Relaxed crystal structures

Ba2H2O (Ibam), relaxed in HSEsol:
{"group": "Ibam", "cell": {"a": 6.791, "b": 10.677, "c": 6.539}, "sites": [["Ba", "8j", 0.1825, 0.1325, 0], ["O", "4a", 0, 0, 0.25], ["H", "8g", 0, 0.3043, 0.25]]}

Ba3Mo2O7 (I4/mmm), relaxed in HSEsol:
{"group": "I4/mmm", "cell": {"a": 4.052, "c": 20.951}, "sites": [["Ba", "2a", 0, 0, 0], ["Ba", "4e", 0, 0, 0.183], ["Mo", "4e", 0, 0, 0.4051], ["O", "2b", 0, 0, 0.5], ["O", "4e", 0, 0, 0.3108], ["O", "8g", 0, 0.5, 0.0947]]}

Ba3Mo2O7 (I4/mmm), relaxed in PBE0:
{"group": "I4/mmm", "cell": {"a": 4.091, "c": 21.171}, "sites": [["Ba", "2a", 0, 0, 0], ["Ba", "4e", 0, 0, 0.1828], ["Mo", "4e", 0, 0, 0.4048], ["O", "2b", 0, 0, 0.5], ["O", "4e", 0, 0, 0.3111], ["O", "8g", 0, 0.5, 0.0949]]}

BaSrO2 (R-3m), relaxed in HSEsol:
{"group": "R-3m", "cell": {"a": 3.732, "c": 18.406}, "sites": [["Ba", "3a", 0, 0, 0], ["Sr", "3b", 0, 0, 0.5], ["O", "6c", 0, 0, 0.245]]}

Ba2CdAsP (Cmc21), relaxed in HSEsol:
{"group": "Cmc2_1", "cell": {"a": 4.482, "b": 16.941, "c": 8.055}, "sites": [["Ba", "4a", 0, 0.0421, 0], ["Ba", "4a", 0, 0.2075, 0.3455], ["Cd", "4a", 0, 0.4049, 0.1496], ["As", "4a", 0, 0.4397, 0.8034], ["P", "4a", 0, 0.1701, 0.7246]]}

Ba3SeO6 (R-3), relaxed in HSEsol:
{"group": "R-3", "cell": {"a": 6.06, "c": 14.378}, "sites": [["Ba", "3a", 0, 0, 0], ["Ba", "6c", 0, 0, 0.2536], ["Se", "3b", 0, 0, 0.5], ["O", "18f", 0.0606, 0.4809, 0.2386]]}

Ba3SeO6 (C2/m), relaxed in HSEsol:
{"group": "C2/m", "cell": {"a": 10.307, "b": 5.92, "c": 6.082, "beta": 124.77}, "sites": [["Ba", "2a", 0, 0, 0], ["Ba", "4i", 0.2449, 0, 0.7397], ["Se", "2d", 0, 0.5, 0.5], ["O", "4i", 0.2932, 0, 0.2374], ["O", "8j", 0.032, 0.2863, 0.3275]]}

Ba4SbCl5 (Immm), relaxed in HSEsol:
{"group": "Immm", "cell": {"a": 4.867, "b": 8.697, "c": 17.406}, "sites": [["Ba", "4g", 0, 0.2399, 0], ["Ba", "4i", 0, 0, 0.3039], ["Sb", "2c", 0.5, 0.5, 0], ["Cl", "2b", 0, 0.5, 0.5], ["Cl", "8l", 0, 0.2705, 0.1768]]}
